Relaxed point defects in HfSnO4 (P2/c)

Each is one defect in a periodic cell, named by the atoms that it adds and removes. Nearby atoms may have rearranged, and its site needn't be the most stable one. Unless it was free, the lattice is the bulk crystal's, which may come from another functional.

One Sn vacancy (Hf16O64Sn15), relaxed in r2SCAN:
95
Lattice="9.6576 -5.7395 0.1359 -19.3152 0 -0.2719 -9.714 11.479 -10.6053" pbc="T T T"
O -25.322 10.89 -10.374
O -20.756 7.961 -10.338
O -15.67 8.239 -10.327
O -15.58 10.61 -10.275
O -20.524 10.874 -10.321
O -11.059 7.998 -10.198
O -10.8 10.87 -10.165
O -6.226 7.925 -10.149
O -16.014 9.438 -9.563
Sn -26.63 9.567 -9.534
Sn -21.788 9.56 -9.478
Hf -19.285 6.828 -9.417
Hf -14.487 6.693 -9.321
Hf -9.67 6.681 -9.261
Sn -12.11 9.573 -9.335
Hf -4.869 6.711 -9.216
O -18.273 5.116 -8.523
O -13.446 5.116 -8.457
O -22.905 7.964 -8.55
O -8.662 5.248 -8.363
O -18.009 7.905 -8.4
O -13.288 8.038 -8.394
O -8.401 8.037 -8.354
O -3.805 5.091 -8.311
O -15.837 3.491 -7.692
O -20.461 6.362 -7.707
O -11.018 3.488 -7.648
O -15.613 6.42 -7.619
O -10.859 6.382 -7.555
O -1.415 3.496 -7.455
O -5.975 6.306 -7.494
Hf -19.392 4.73 -6.829
Hf -9.624 4.764 -6.781
Sn -12.049 1.957 -6.725
Hf -14.53 4.723 -6.708
Sn -7.405 1.779 -6.602
Sn -2.472 1.918 -6.557
Sn 2.361 1.902 -6.529
Hf -4.713 4.95 -6.472
O -18.043 3.482 -5.912
O -13.386 0.68 -5.793
O -13.175 3.494 -5.817
O -8.251 3.523 -5.827
O -8.632 0.532 -5.705
O -3.79 0.625 -5.712
O 1.078 0.626 -5.643
O -3.566 3.503 -5.64
O -15.807 2.276 -5.111
O -20.489 5.108 -5.088
O -10.975 2.249 -5
O -6.15 2.286 -5.034
O -15.646 5.136 -5.026
O -10.764 5.114 -4.972
O -5.952 5.161 -4.858
O -1.377 2.254 -4.835
Sn -21.763 3.83 -4.183
Sn -16.976 3.826 -4.195
Sn -12.032 3.833 -4.107
Hf -9.73 0.947 -3.994
Hf -4.874 1.027 -4.008
Hf -14.572 1.083 -4.011
Sn -7.275 3.832 -4.045
Hf -0.046 0.962 -3.947
O -17.991 2.201 -3.352
O -8.614 -0.655 -3.156
O -13.458 -0.591 -3.229
O -3.722 -0.605 -3.163
O -8.323 2.216 -3.183
O -13.19 2.308 -3.168
O 1.074 -0.644 -3.029
O -3.561 2.252 -3.04
O -6.159 -2.272 -2.381
O -11.041 -2.25 -2.343
O -10.837 0.606 -2.339
O -5.934 0.596 -2.264
O -15.627 0.685 -2.324
O -1.296 -2.261 -2.245
O 3.502 -2.26 -2.195
O -1.114 0.622 -2.182
Hf -4.781 -1.052 -1.495
Hf -14.516 -0.995 -1.5
Sn -7.342 -3.745 -1.404
Hf -9.646 -1.04 -1.372
Sn -2.398 -3.818 -1.312
Sn 2.393 -3.84 -1.288
Hf -0.009 -0.977 -1.272
Sn 7.219 -3.841 -1.192
O -8.532 -2.406 -0.622
O -13.225 -2.257 -0.559
O -8.515 -5.154 -0.523
O -3.765 -5.092 -0.478
O 1.063 -5.099 -0.457
O -3.47 -2.212 -0.471
O 5.867 -5.142 -0.358
O 1.336 -2.254 -0.392
